Relaxed structures from a DFT study of interstitial H near the interface of SiO2 on Si0.75Ge0.25(001) strained to Si

They can include metastable forms and reference structures, such as a clean host or a free molecule. Learned potentials proposed many of the starting structures, and made any amorphous part.

A periodic cell (Ge20H7O69Si113, charge +1), relaxed in r2SCAN:
209
Lattice="10.8886 0 0 0 10.8886 0 0.5327 0.1803 30.2467" pbc="T T T"
O 2.818 8.191 0.142
O 8.332 2.702 0.237
Si 4.395 4.107 0.611
Si 1.655 7.098 0.568
Si 3.939 9.315 0.608
Si 1.28 1.268 0.689
Si 7.25 1.558 0.734
Si 7.451 7.364 0.73
Si 9.141 9.087 0.711
Si 9.449 3.772 0.815
Si 2.802 5.408 1.817
Si 8.32 5.515 1.942
Si 0.096 8.201 1.941
Si 5.585 8.194 1.918
Si 2.827 0.032 1.952
Si 5.677 2.758 2.024
Si 8.29 10.83 2.057
Si 0.054 2.605 2.159
Si 4.19 6.771 3.22
Si 4.214 1.397 3.305
Si 1.502 4.069 3.302
Si 9.701 6.801 3.345
Si 1.472 9.547 3.325
Si 6.996 4.138 3.363
Si 6.855 9.542 3.386
Si 9.62 1.247 3.473
Si 2.875 8.167 4.633
Si 8.299 2.71 4.719
Si 2.874 2.755 4.691
Ge 0.14 5.419 4.737
Ge 5.503 5.424 4.691
Si 8.312 8.183 4.685
Ge 0.129 10.815 4.824
Ge 5.508 10.9 4.766
Ge 1.52 1.397 6.138
Si 9.68 3.993 6.1
Si 4.185 4.071 6.141
Ge 1.551 6.823 6.115
Ge 6.89 6.858 6.075
Si 4.157 9.496 6.127
Ge 6.93 1.395 6.155
Si 9.607 9.482 6.179
Si 8.074 5.199 7.287
Si 5.532 2.733 7.527
Si 2.881 5.448 7.534
Si 0.188 8.219 7.499
Si 5.543 8.194 7.528
Si 2.862 10.888 7.517
Si 8.3 10.892 7.538
Si 11.017 2.724 7.558
H 9.057 6.101 8.144
Si 4.187 1.378 8.877
Si 9.646 1.368 8.917
Si 6.903 4.034 8.932
Si 1.525 4.074 8.884
Si 4.208 6.834 8.91
Si 6.923 9.545 8.883
Si 1.518 9.552 8.905
Si 9.901 7.031 9.114
Si 2.89 2.748 10.274
Si 8.319 2.742 10.301
Ge 0.186 5.388 10.341
Ge 5.573 5.455 10.301
Si 2.872 8.211 10.286
Si 8.28 8.221 10.282
Ge 5.537 10.916 10.275
Ge 11.011 10.879 10.309
Ge 1.548 1.386 11.696
Ge 6.901 1.423 11.716
Si 4.229 4.074 11.707
Si 9.657 4.071 11.727
Ge 1.563 6.817 11.724
Ge 6.987 6.827 11.722
Si 9.621 9.511 11.689
Si 4.184 9.577 11.697
Si 10.952 8.115 13.035
Si 5.571 8.246 13.016
Si 8.234 10.848 13.019
Si 11.053 2.73 13.067
Si 2.944 5.438 13.105
Si 8.348 5.439 13.125
Si 2.874 10.915 13.149
Si 5.549 2.791 13.175
Si 9.619 1.308 14.277
Si 1.436 9.444 14.336
Si 1.568 4.068 14.43
Si 4.293 6.897 14.402
Si 6.894 9.537 14.45
Si 6.986 4.142 14.528
Si 9.662 6.811 14.524
Si 4.198 1.429 14.576
Si 10.912 10.765 15.606
Si 8.389 2.667 15.729
Si 2.821 8.17 15.719
Ge 11.105 5.42 15.841
Si 8.287 8.231 15.825
Ge 5.79 5.752 15.871
Ge 5.591 10.928 15.922
Si 3.039 2.981 15.966
O 1.09 0.914 16.294
Si 10.093 3.628 17.01
Si 4.222 4.612 17.104
Si 1.829 6.588 17.144
Si 3.968 9.626 17.111
Si 9.437 9.768 17.119
Si 7.311 1.171 17.173
Si 0.826 2.011 17.463
O 2.334 2.632 17.463
Ge 6.957 7.192 17.523
O 3.041 5.617 17.663
O 8.381 10.914 17.663
H 3.034 10.555 17.805
O 5.031 3.986 18.365
H 9.666 4.001 18.369
O 10.008 8.977 18.434
O 6.812 2.019 18.47
O 1.119 7.232 18.455
Si 5.351 8.579 18.627
O 11.21 1.191 18.762
Si 6.333 3.418 19.131
O 7.562 4.485 19.153
O 9.607 6.428 19.201
Si 10.647 7.685 19.194
Si 8.028 6.035 19.399
O 5.946 9.874 19.461
O 4.764 7.544 19.762
Si 10.93 1.246 20.355
O 5.859 3.129 20.629
O 9.34 1.193 20.715
O 11.054 8.152 20.683
O 0.682 2.627 20.859
O 4.652 0.81 21.015
O 7.756 6.339 20.98
Si 5.645 10.43 20.963
O 0.712 10.794 20.986
O 3.265 2.997 21.228
Si 4.566 7.684 21.374
Si 4.716 2.364 21.474
O 1.59 4.99 21.613
Si 10.942 9.459 21.635
O 7.045 10.915 21.578
O 3.04 7.289 21.72
Si 8.602 0.275 21.845
Si 1.783 3.37 21.772
O 4.94 9.213 21.779
O 9.36 9.733 21.875
O 5.522 6.68 22.192
Si 7.017 6.12 22.414
Si 2.33 6.089 22.543
O 6.994 4.561 22.871
O 5.202 2.544 23.01
O 0.79 9.182 23.035
O 8.745 0.997 23.275
O 1.51 2.837 23.269
O 3.474 5.257 23.332
O 7.697 6.981 23.604
O 1.343 6.701 23.658
Si 6.205 3.515 23.839
H 1.969 3.232 24.017
Si 0.664 8.064 24.193
O 10.017 7.741 24.485
Si 8.085 1.217 24.726
O 7.202 2.573 24.691
O 5.342 4.388 24.897
Si 3.914 5.13 24.872
Si 8.579 7.223 24.937
O 7.184 10.802 25.125
O 2.746 4.204 25.525
O 1.35 8.601 25.536
O 4.02 6.583 25.557
O 8.712 5.814 25.744
O 9.307 1.429 25.763
O 7.96 8.371 25.908
O 5.438 8.829 25.925
Si 6.88 9.559 26.129
H 2.816 10.604 26.054
O 0.746 2.695 26.37
Si 4.538 7.672 26.639
Si 2.146 9.447 26.657
Si 2.022 3.574 26.822
Si 10.149 2.24 26.867
O 9.352 3.614 27.22
Si 8.957 5.19 27.216
O 3.259 8.426 27.29
O 3.097 2.624 27.565
O 5.269 4.163 27.644
O 6.916 10.191 27.631
O 1.617 4.796 27.791
O 5.398 6.846 27.75
O 1.109 9.981 27.786
O 10.162 6.038 27.926
O 5.357 1.456 27.954
O 10.355 1.207 28.11
O 7.591 5.357 28.059
Si 4.551 2.827 28.231
Si 6.007 5.454 28.314
Si 6.147 0.243 28.693
Si 0.572 5.543 28.763
Si 11.019 10.776 28.791
O 9.908 9.742 29.384
O 1.372 6.75 29.487
H 7.694 7.307 29.545
O 5.102 10.208 29.525
O 7.218 0.945 29.676
O 4.403 3.116 29.825
O 10.929 4.468 29.843
H 2.334 2.379 29.934
O 5.748 5.373 29.925
O 0.928 0.331 30.128

A periodic cell (Ge20H7O69Si113, charge +1), relaxed in r2SCAN:
209
Lattice="10.8886 0 0 0 10.8886 0 0.5327 0.1803 30.2467" pbc="T T T"
O 8.34 2.702 0.246
O 2.817 8.202 0.151
Si 4.426 4.111 0.604
Si 1.665 7.099 0.577
Si 3.945 9.319 0.615
Si 1.292 1.266 0.681
Si 7.257 1.561 0.746
Si 7.453 7.365 0.734
Si 9.148 9.082 0.708
Si 9.456 3.774 0.817
Si 2.848 5.417 1.808
Si 8.327 5.517 1.944
Si 5.59 8.199 1.926
Si 2.834 0.037 1.956
Si 5.69 2.771 2.04
Si 0.095 8.196 1.95
Si 0.068 2.603 2.149
Si 8.295 10.821 2.054
Si 4.219 6.772 3.245
Si 4.229 1.398 3.307
Si 1.556 4.057 3.258
Si 1.477 9.546 3.323
Si 7.007 4.159 3.381
Si 9.694 6.797 3.36
Si 6.864 9.539 3.395
Si 9.635 1.235 3.458
Si 2.878 8.172 4.636
Si 8.296 2.686 4.7
Si 2.896 2.758 4.693
Ge 0.224 5.429 4.677
Ge 5.551 5.457 4.75
Si 8.295 8.174 4.72
Ge 0.13 10.808 4.825
Ge 5.518 10.907 4.771
Si 9.884 3.846 5.933
Ge 1.532 1.388 6.131
Si 4.191 4.088 6.148
Ge 1.55 6.84 6.129
Si 6.852 6.931 6.1
Si 4.137 9.524 6.125
Ge 6.934 1.403 6.174
Si 9.606 9.483 6.187
H 8.934 4.866 6.633
Si 5.53 2.75 7.534
Si 2.875 5.453 7.54
Si 5.514 8.231 7.518
Si 11.014 8.175 7.518
Si 2.84 10.882 7.531
Si 8.292 10.887 7.548
Si 0.161 2.697 7.585
Ge 8.033 5.704 7.763
Si 4.176 1.385 8.877
Si 9.625 1.371 8.925
Si 1.52 4.09 8.9
Si 4.199 6.844 8.911
Si 1.478 9.527 8.894
Si 6.908 9.548 8.898
Si 6.867 4.032 8.976
Si 9.707 6.878 8.963
Si 2.877 2.748 10.281
Si 8.303 2.746 10.321
Ge 11.008 5.402 10.3
Ge 5.535 5.461 10.337
Si 2.846 8.211 10.283
Si 8.283 8.208 10.266
Ge 5.517 10.919 10.278
Ge 10.993 10.872 10.308
Ge 1.529 1.383 11.694
Ge 6.878 1.421 11.722
Si 4.192 4.074 11.728
Si 9.648 4.074 11.73
Ge 1.513 6.808 11.692
Ge 6.974 6.843 11.723
Si 9.595 9.508 11.683
Si 4.16 9.576 11.696
Si 10.931 8.115 13.026
Si 5.548 8.249 13.018
Si 8.211 10.844 13.017
Si 11.034 2.727 13.068
Si 2.896 5.447 13.099
Si 8.329 5.442 13.122
Si 2.854 10.914 13.149
Si 5.529 2.793 13.182
Si 9.597 1.306 14.275
Si 1.415 9.441 14.331
Si 1.542 4.067 14.433
Si 4.263 6.897 14.394
Si 6.969 4.146 14.527
Si 9.643 6.812 14.521
Si 6.872 9.538 14.452
Si 4.178 1.427 14.578
Si 10.893 10.764 15.602
Si 8.369 2.668 15.728
Si 2.801 8.172 15.718
Ge 11.081 5.421 15.843
Si 8.269 8.232 15.822
Ge 5.766 5.754 15.863
Ge 5.57 10.927 15.926
Si 3.02 2.983 15.963
O 1.071 0.914 16.29
Si 10.072 3.628 17.012
Si 4.204 4.612 17.101
Si 1.81 6.588 17.14
Si 3.948 9.624 17.115
Si 9.418 9.769 17.117
Si 7.292 1.172 17.172
Si 0.807 2.011 17.458
O 2.315 2.631 17.461
Ge 6.939 7.192 17.516
O 3.022 5.617 17.66
O 8.364 10.916 17.662
H 3.013 10.551 17.81
O 5.014 3.988 18.363
H 9.647 3.993 18.374
O 9.991 8.98 18.434
O 6.795 2.021 18.47
O 1.104 7.235 18.451
Si 5.338 8.578 18.627
O 11.195 1.194 18.759
Si 6.316 3.421 19.128
O 7.545 4.488 19.148
O 9.592 6.429 19.191
Si 10.631 7.687 19.189
Si 8.013 6.037 19.392
O 5.936 9.872 19.46
O 4.761 7.54 19.766
Si 10.922 1.244 20.353
O 5.847 3.135 20.628
O 9.333 1.19 20.717
O 11.04 8.149 20.68
O 0.677 2.623 20.861
O 4.653 0.81 21.02
O 7.748 6.341 20.974
Si 5.642 10.426 20.964
O 0.708 10.791 20.977
O 3.259 2.99 21.242
Si 4.564 7.682 21.377
Si 4.714 2.363 21.479
O 1.587 4.986 21.613
Si 10.941 9.457 21.63
O 7.044 10.906 21.579
O 3.037 7.285 21.722
Si 8.598 0.272 21.848
Si 1.776 3.366 21.776
O 4.936 9.212 21.782
O 9.362 9.734 21.885
O 5.52 6.68 22.199
Si 7.017 6.121 22.413
Si 2.326 6.085 22.543
O 6.999 4.562 22.871
O 5.21 2.543 23.012
O 0.803 9.18 23.023
O 8.739 1 23.276
O 1.494 2.841 23.275
O 3.47 5.254 23.333
O 7.704 6.983 23.6
O 1.338 6.697 23.657
Si 6.211 3.517 23.84
H 1.956 3.238 24.021
Si 0.67 8.069 24.185
O 10.021 7.764 24.48
Si 8.09 1.221 24.73
O 7.206 2.577 24.698
O 5.347 4.393 24.895
Si 3.919 5.134 24.87
Si 8.588 7.229 24.93
O 7.193 10.806 25.139
O 2.753 4.211 25.531
O 1.364 8.604 25.525
O 4.029 6.589 25.552
O 8.739 5.818 25.732
O 9.319 1.436 25.761
O 7.962 8.367 25.91
O 5.444 8.836 25.936
Si 6.889 9.56 26.138
H 2.829 10.604 26.058
O 0.762 2.693 26.377
Si 4.544 7.673 26.639
Si 2.155 9.446 26.653
Si 2.037 3.574 26.828
Si 10.162 2.242 26.867
O 9.37 3.62 27.219
Si 8.978 5.197 27.205
O 3.263 8.423 27.291
O 3.115 2.626 27.567
O 5.293 4.159 27.64
O 6.931 10.186 27.643
O 5.403 6.843 27.749
O 1.633 4.791 27.804
O 1.111 9.977 27.776
O 10.183 6.044 27.918
O 5.372 1.452 27.952
O 7.61 5.371 28.042
O 10.361 1.207 28.111
Si 4.571 2.826 28.23
Si 6.028 5.454 28.304
Si 6.157 0.242 28.699
Si 0.585 5.545 28.765
Si 11.027 10.774 28.786
O 9.918 9.741 29.384
O 1.385 6.749 29.496
H 7.698 7.305 29.55
O 5.109 10.21 29.531
O 7.218 0.953 29.688
O 4.429 3.117 29.825
O 10.929 4.476 29.845
H 2.351 2.377 29.929
O 5.785 5.369 29.917
O 0.946 0.327 30.118

A periodic cell (Ge20H7O69Si113, net moment 1 μB), relaxed in r2SCAN:
209
Lattice="10.8886 0 0 0 10.8886 0 0.5327 0.1803 30.2467" pbc="T T T"
O 2.815 8.196 0.135
O 8.324 2.71 0.233
Si 4.379 4.117 0.61
Si 1.657 7.097 0.569
Si 3.934 9.318 0.616
Si 1.268 1.273 0.696
Si 7.245 1.565 0.742
Si 7.44 7.379 0.744
Si 9.129 9.102 0.725
Si 9.437 3.781 0.823
Si 2.811 5.424 1.837
Si 8.305 5.522 1.947
Si 0.083 8.183 1.925
Si 5.575 8.207 1.936
Si 2.818 0.035 1.951
Si 5.653 2.762 2.009
Si 8.288 10.852 2.078
Si 0.043 2.61 2.164
Si 4.205 1.402 3.303
Si 1.498 4.074 3.3
Si 6.957 4.147 3.348
Si 4.201 6.779 3.254
Si 1.466 9.52 3.297
Si 9.692 6.801 3.353
Si 6.851 9.555 3.398
Si 9.61 1.278 3.505
Si 2.867 8.175 4.642
Si 2.877 2.77 4.69
Si 8.266 2.756 4.723
Ge 0.141 5.416 4.74
Ge 5.529 5.445 4.728
Si 8.298 8.185 4.697
Ge 5.5 0.028 4.774
Ge 0.119 10.78 4.788
Ge 1.53 1.345 6.077
Si 4.194 4.077 6.148
Si 9.591 4.08 6.095
Ge 1.53 6.84 6.123
Ge 6.943 6.844 6.135
Si 4.149 9.512 6.134
Ge 6.922 1.415 6.164
Si 9.608 9.476 6.18
Si 10.714 2.447 7.25
Si 5.554 2.768 7.545
Si 8.308 5.442 7.516
Si 2.927 5.503 7.523
Si 5.55 8.21 7.513
Si 11.009 8.165 7.525
Si 2.848 10.89 7.535
Si 8.268 10.869 7.533
H 0.852 3.328 8.23
Si 9.582 1.32 8.93
Si 4.197 1.398 8.872
Si 6.96 4.094 8.897
Si 9.666 6.798 8.874
Si 4.238 6.862 8.912
Si 1.487 9.524 8.885
Si 6.911 9.531 8.895
Si 1.757 4.284 9.124
Si 8.313 8.174 10.219
Si 8.311 2.763 10.297
Ge 5.598 5.457 10.295
Ge 11.01 5.462 10.324
Si 2.867 8.221 10.278
Ge 5.538 10.924 10.271
Ge 11.016 10.878 10.296
Si 2.976 2.752 10.352
Si 9.614 9.492 11.649
Ge 1.55 1.392 11.691
Ge 6.905 1.435 11.713
Si 4.285 4.096 11.748
Si 9.675 4.07 11.715
Ge 1.536 6.839 11.71
Ge 7.001 6.847 11.706
Si 4.181 9.587 11.69
Si 10.953 8.143 13.036
Si 5.575 8.253 13.003
Si 8.242 10.843 12.99
Si 11.059 2.735 13.065
Si 8.36 5.448 13.109
Si 2.933 5.453 13.087
Si 2.88 10.926 13.147
Si 5.587 2.804 13.206
Si 9.623 1.304 14.263
Si 1.443 9.461 14.338
Si 1.577 4.074 14.425
Si 4.29 6.907 14.387
Si 6.9 9.545 14.436
Si 7.02 4.155 14.539
Si 9.669 6.82 14.513
Si 4.209 1.44 14.576
Si 10.918 10.776 15.602
Si 8.411 2.67 15.73
Si 2.826 8.18 15.715
Ge 11.113 5.432 15.831
Si 8.292 8.239 15.816
Ge 5.793 5.761 15.857
Ge 5.603 10.935 15.914
Si 3.048 2.989 15.963
O 1.089 0.928 16.3
Si 10.108 3.642 17.01
Si 4.228 4.622 17.094
Si 1.835 6.596 17.137
Si 3.977 9.636 17.104
Si 9.44 9.776 17.11
Si 7.321 1.178 17.166
Si 0.836 2.028 17.463
O 2.348 2.637 17.467
Ge 6.958 7.202 17.512
O 3.049 5.626 17.663
O 8.388 10.92 17.669
H 3.048 10.563 17.808
O 5.036 3.999 18.363
H 9.674 4.011 18.368
O 10.014 8.985 18.431
O 6.818 2.026 18.468
O 1.124 7.233 18.455
Si 5.356 8.585 18.618
O 0.332 1.207 18.766
Si 6.337 3.426 19.121
O 7.566 4.493 19.157
O 9.608 6.438 19.204
Si 10.65 7.692 19.184
Si 8.026 6.047 19.389
O 5.953 9.877 19.463
O 4.767 7.555 19.763
Si 10.93 1.256 20.353
O 5.86 3.136 20.622
O 9.339 1.202 20.714
O 11.056 8.16 20.678
O 0.676 2.636 20.87
O 4.651 0.817 21.009
O 7.754 6.349 20.975
Si 5.646 10.437 20.957
O 0.71 10.805 20.989
O 3.263 3.004 21.222
Si 4.569 7.696 21.37
Si 4.717 2.372 21.463
O 1.592 5.001 21.608
Si 10.939 9.465 21.627
O 7.042 10.928 21.58
O 3.042 7.301 21.719
Si 8.6 0.283 21.84
Si 1.785 3.381 21.77
O 4.941 9.225 21.781
O 9.356 9.739 21.867
O 5.522 6.693 22.195
Si 7.017 6.13 22.408
Si 2.331 6.101 22.537
O 6.991 4.57 22.869
O 5.199 2.552 23.001
O 0.784 9.19 23.031
O 8.746 1.001 23.273
O 1.517 2.854 23.271
O 3.473 5.268 23.328
O 7.702 6.987 23.6
O 1.339 6.71 23.651
Si 6.201 3.522 23.832
H 1.969 3.261 24.018
Si 0.663 8.073 24.189
O 10.018 7.751 24.489
Si 8.081 1.221 24.722
O 7.198 2.578 24.681
O 5.335 4.391 24.891
Si 3.909 5.137 24.868
Si 8.579 7.231 24.937
O 7.178 10.807 25.117
O 2.734 4.216 25.515
O 1.358 8.61 25.526
O 4.018 6.591 25.552
O 8.713 5.822 25.743
O 9.301 1.433 25.76
O 7.955 8.38 25.902
O 5.434 8.834 25.923
Si 6.875 9.568 26.129
H 2.81 10.612 26.072
O 0.744 2.69 26.356
Si 4.537 7.676 26.639
Si 2.14 9.45 26.664
Si 2.02 3.569 26.813
Si 10.148 2.242 26.864
O 9.354 3.619 27.209
Si 8.961 5.196 27.216
O 3.256 8.427 27.288
O 3.107 2.619 27.532
O 5.277 4.164 27.633
O 6.913 10.202 27.625
O 5.401 6.845 27.74
O 1.611 4.78 27.79
O 1.09 9.972 27.782
O 10.173 6.041 27.916
O 5.358 1.462 27.968
O 10.354 1.208 28.102
O 7.595 5.363 28.055
Si 4.547 2.834 28.227
Si 6.01 5.455 28.314
Si 6.148 0.246 28.704
Si 0.576 5.538 28.767
Si 11.009 10.776 28.796
O 9.891 9.754 29.39
O 1.397 6.738 29.473
O 5.106 10.202 29.524
H 7.681 7.331 29.556
O 7.227 0.943 29.677
O 4.364 3.148 29.807
O 10.915 4.473 29.842
H 2.313 2.383 29.933
O 5.744 5.375 29.918
O 0.929 0.332 30.119

A periodic cell (Ge20H7O69Si113, charge +1), relaxed in HSE06:
209
Lattice="10.8886 0 0 0 10.8886 0 0.5327 0.1803 30.2467" pbc="T T T"
O 2.832 8.192 0.176
O 8.338 2.706 0.273
Si 4.432 4.118 0.614
Si 1.677 7.092 0.593
Si 3.953 9.313 0.638
Si 1.296 1.256 0.695
Si 9.161 9.088 0.73
Si 7.259 1.559 0.759
Si 9.456 3.774 0.841
Si 7.466 7.367 0.765
Si 2.857 5.42 1.826
Si 5.598 8.195 1.947
Si 2.83 0.024 1.974
Si 5.687 2.762 2.044
Si 8.33 5.515 1.969
Si 0.107 8.191 1.961
Si 8.299 10.825 2.07
Si 0.073 2.596 2.16
Si 4.226 1.393 3.316
Si 1.561 4.051 3.268
Si 4.221 6.773 3.261
Si 1.479 9.537 3.341
Si 7.003 4.15 3.386
Si 9.704 6.797 3.368
Si 6.872 9.54 3.405
Si 9.637 1.239 3.476
Si 8.29 2.688 4.713
Si 2.895 2.752 4.701
Ge 0.231 5.427 4.687
Ge 5.535 5.431 4.747
Si 2.882 8.168 4.652
Si 8.318 8.187 4.714
Ge 0.132 10.806 4.835
Ge 5.518 10.903 4.779
Si 9.89 3.837 5.944
Ge 1.532 1.386 6.137
Ge 1.553 6.836 6.141
Ge 6.877 6.908 6.131
Si 4.138 9.521 6.136
Ge 6.932 1.398 6.183
Si 4.186 4.077 6.158
Si 9.611 9.482 6.195
H 8.956 4.898 6.658
Si 5.537 2.752 7.54
Si 2.878 5.449 7.547
Si 5.501 8.239 7.546
Si 11.007 8.165 7.524
Si 2.841 10.879 7.537
Si 0.161 2.69 7.599
Si 8.291 10.881 7.552
Si 8.082 5.654 7.751
Si 4.179 1.386 8.876
Si 9.621 1.364 8.928
Si 1.521 4.088 8.904
Si 4.193 6.842 8.92
Si 9.683 6.851 8.944
Si 1.474 9.519 8.892
Si 6.907 9.549 8.906
Si 6.898 4.046 8.953
Si 2.878 2.746 10.277
Si 8.302 2.744 10.316
Ge 11.004 5.402 10.296
Ge 5.547 5.458 10.322
Si 2.839 8.208 10.284
Si 8.28 8.197 10.254
Ge 5.516 10.922 10.282
Ge 10.992 10.865 10.304
Ge 1.53 1.378 11.686
Ge 6.878 1.424 11.722
Si 4.199 4.072 11.713
Si 9.647 4.07 11.722
Ge 1.508 6.805 11.693
Ge 6.972 6.842 11.716
Si 9.591 9.497 11.671
Si 4.154 9.575 11.689
Si 10.925 8.116 13.022
Si 5.542 8.246 13.005
Si 8.213 10.835 13.005
Si 11.032 2.723 13.053
Si 2.901 5.441 13.084
Si 8.327 5.438 13.109
Si 2.852 10.91 13.142
Si 5.524 2.794 13.176
Si 9.601 1.301 14.256
Si 1.414 9.442 14.325
Si 1.542 4.062 14.411
Si 4.26 6.895 14.38
Si 6.865 9.533 14.435
Si 6.964 4.145 14.511
Si 9.633 6.811 14.505
Si 4.171 1.425 14.567
Si 10.886 10.762 15.59
Si 8.366 2.661 15.697
Si 2.8 8.167 15.705
Ge 11.08 5.419 15.81
Ge 5.764 5.756 15.849
Si 8.251 8.223 15.806
Si 3.007 2.979 15.947
Ge 5.566 10.922 15.909
O 1.054 0.898 16.306
Si 10.065 3.629 16.974
Si 7.29 1.173 17.146
Si 4.195 4.608 17.08
Si 1.805 6.581 17.118
Si 3.949 9.617 17.103
Si 9.402 9.762 17.087
Si 0.795 2.018 17.449
O 2.301 2.634 17.438
Ge 6.93 7.188 17.513
O 3.015 5.611 17.635
O 8.358 10.914 17.63
H 3.012 10.545 17.79
O 5.015 3.987 18.335
H 9.624 4.011 18.325
O 6.796 2.03 18.435
O 1.087 7.224 18.422
O 9.981 8.965 18.393
Si 5.33 8.578 18.627
O 11.18 1.24 18.769
Si 6.31 3.42 19.106
O 7.537 4.486 19.142
O 9.583 6.432 19.189
Si 10.623 7.686 19.163
Si 8.009 6.031 19.391
O 5.922 9.874 19.457
O 4.76 7.547 19.771
Si 10.913 1.267 20.36
O 5.83 3.126 20.599
O 11.041 8.17 20.642
O 9.328 1.21 20.734
O 0.668 2.635 20.887
O 4.644 0.808 21.014
O 7.749 6.326 20.973
Si 5.636 10.429 20.958
O 0.698 10.806 20.963
O 3.251 2.988 21.243
Si 4.571 7.688 21.38
Si 4.706 2.361 21.464
O 1.591 4.989 21.637
Si 10.933 9.467 21.601
O 7.039 10.91 21.564
O 3.05 7.281 21.726
Si 8.591 0.272 21.842
Si 1.776 3.37 21.792
O 4.933 9.219 21.781
O 9.354 9.736 21.849
O 5.539 6.704 22.205
Si 7.027 6.124 22.416
Si 2.331 6.095 22.554
O 6.983 4.569 22.877
O 5.212 2.542 22.991
O 0.785 9.187 22.996
O 8.731 0.965 23.284
O 1.509 2.839 23.289
O 3.47 5.269 23.352
O 7.736 6.971 23.599
O 1.341 6.722 23.655
Si 6.201 3.51 23.831
H 1.949 3.254 24.035
Si 0.673 8.094 24.174
O 10.032 7.785 24.501
Si 8.086 1.218 24.731
O 7.201 2.569 24.676
O 5.329 4.36 24.897
Si 3.917 5.128 24.883
Si 8.602 7.238 24.936
O 7.186 10.815 25.164
O 2.74 4.222 25.544
O 1.384 8.655 25.492
O 4.052 6.576 25.567
O 8.76 5.836 25.748
O 9.316 1.453 25.753
O 7.957 8.375 25.901
O 5.444 8.832 25.959
H 2.852 10.625 26.102
Si 6.885 9.562 26.152
O 0.765 2.689 26.393
Si 4.545 7.667 26.653
Si 2.16 9.457 26.655
Si 2.036 3.574 26.84
Si 10.159 2.243 26.867
O 9.375 3.624 27.22
Si 8.988 5.202 27.215
O 3.252 8.411 27.283
O 3.126 2.636 27.571
O 5.314 4.153 27.656
O 6.921 10.185 27.658
O 1.626 4.778 27.826
O 5.396 6.837 27.768
O 1.101 9.967 27.773
O 10.19 6.038 27.941
O 5.367 1.451 27.988
O 7.616 5.382 28.043
O 10.351 1.192 28.097
Si 4.575 2.832 28.245
Si 6.037 5.454 28.316
Si 6.159 0.241 28.721
Si 0.588 5.538 28.788
Si 11.027 10.771 28.784
O 9.929 9.742 29.408
O 1.399 6.732 29.518
H 7.717 7.297 29.583
O 5.123 10.209 29.564
O 7.226 0.949 29.702
O 4.417 3.14 29.833
O 10.927 4.481 29.873
O 5.799 5.367 29.928
H 2.388 2.371 29.967
O 0.954 0.341 30.102
